Relaxed crystal structures

TlCu2I3 (Cmcm), relaxed in r2SCAN+rVV10:
{"group": "Cmcm", "cell": {"a": 10.741, "b": 13.521, "c": 5.172}, "sites": [["Tl", "4c", 0, 0.2031, 0.25], ["Cu", "8e", 0.332, 0, 0], ["I", "4c", 0, 0.6125, 0.25], ["I", "8g", 0.203, 0.8698, 0.25]]}

Na4TlI5 (I4/m), relaxed in r2SCAN+rVV10:
{"group": "I4/m", "cell": {"a": 10.297, "c": 6.599}, "sites": [["Tl", "2a", 0, 0, 0], ["Na", "8h", 0.1993, 0.3934, 0], ["I", "2b", 0, 0, 0.5], ["I", "8h", 0.3147, 0.1077, 0]]}

Li4TlI5 (I4/m), relaxed in r2SCAN+rVV10:
{"group": "I4/m", "cell": {"a": 9.727, "c": 6.445}, "sites": [["Tl", "2a", 0, 0, 0], ["Li", "8h", 0.1995, 0.3913, 0], ["I", "2b", 0, 0, 0.5], ["I", "8h", 0.3244, 0.1168, 0]]}

KTlAu2I4 (I422), relaxed in r2SCAN+rVV10:
{"group": "I422", "cell": {"a": 8.472, "c": 8.229}, "sites": [["Tl", "2a", 0, 0, 0], ["K", "2b", 0, 0, 0.5], ["Au", "4d", 0, 0.5, 0.25], ["I", "8j", 0.2144, 0.7144, 0.25]]}

RbTlAu2I4 (I422), relaxed in r2SCAN+rVV10:
{"group": "I422", "cell": {"a": 8.531, "c": 8.353}, "sites": [["Tl", "2a", 0, 0, 0], ["Rb", "2b", 0, 0, 0.5], ["Au", "4d", 0, 0.5, 0.25], ["I", "8j", 0.2129, 0.7129, 0.25]]}

RbTlAu2I4 (P2/m), relaxed in r2SCAN+rVV10:
{"group": "P2/m", "cell": {"a": 6.394, "b": 6.061, "c": 8.573, "beta": 112.5}, "sites": [["Au", "1a", 0, 0, 0], ["Au", "1b", 0, 0.5, 0], ["Rb", "1c", 0, 0, 0.5], ["Tl", "1h", 0.5, 0.5, 0.5], ["I", "2m", 0.3828, 0, 0.2547], ["I", "2n", 0.8676, 0.5, 0.2499]]}

Na4TlI3Br2 (C2/m), relaxed in r2SCAN+rVV10:
{"group": "I2/m", "cell": {"a": 9.953, "b": 6.494, "c": 10.027, "beta": 89.9}, "sites": [["Tl", "2a", 0, 0, 0], ["I", "2b", 0, 0.5, 0], ["Na", "4i", 0.5999, 0, 0.18], ["Na", "4i", 0.2033, 0, 0.3803], ["Br", "4i", 0.3142, 0, 0.1099], ["I", "4i", 0.8898, 0, 0.3195]]}

Tl2IBr (Fm-3m), relaxed in r2SCAN+rVV10:
{"group": "Fm-3m", "cell": {"a": 8.145}, "sites": [["Tl", "8c", 0.25, 0.25, 0.25], ["Br", "4a", 0, 0, 0], ["I", "4b", 0.5, 0.5, 0.5]]}
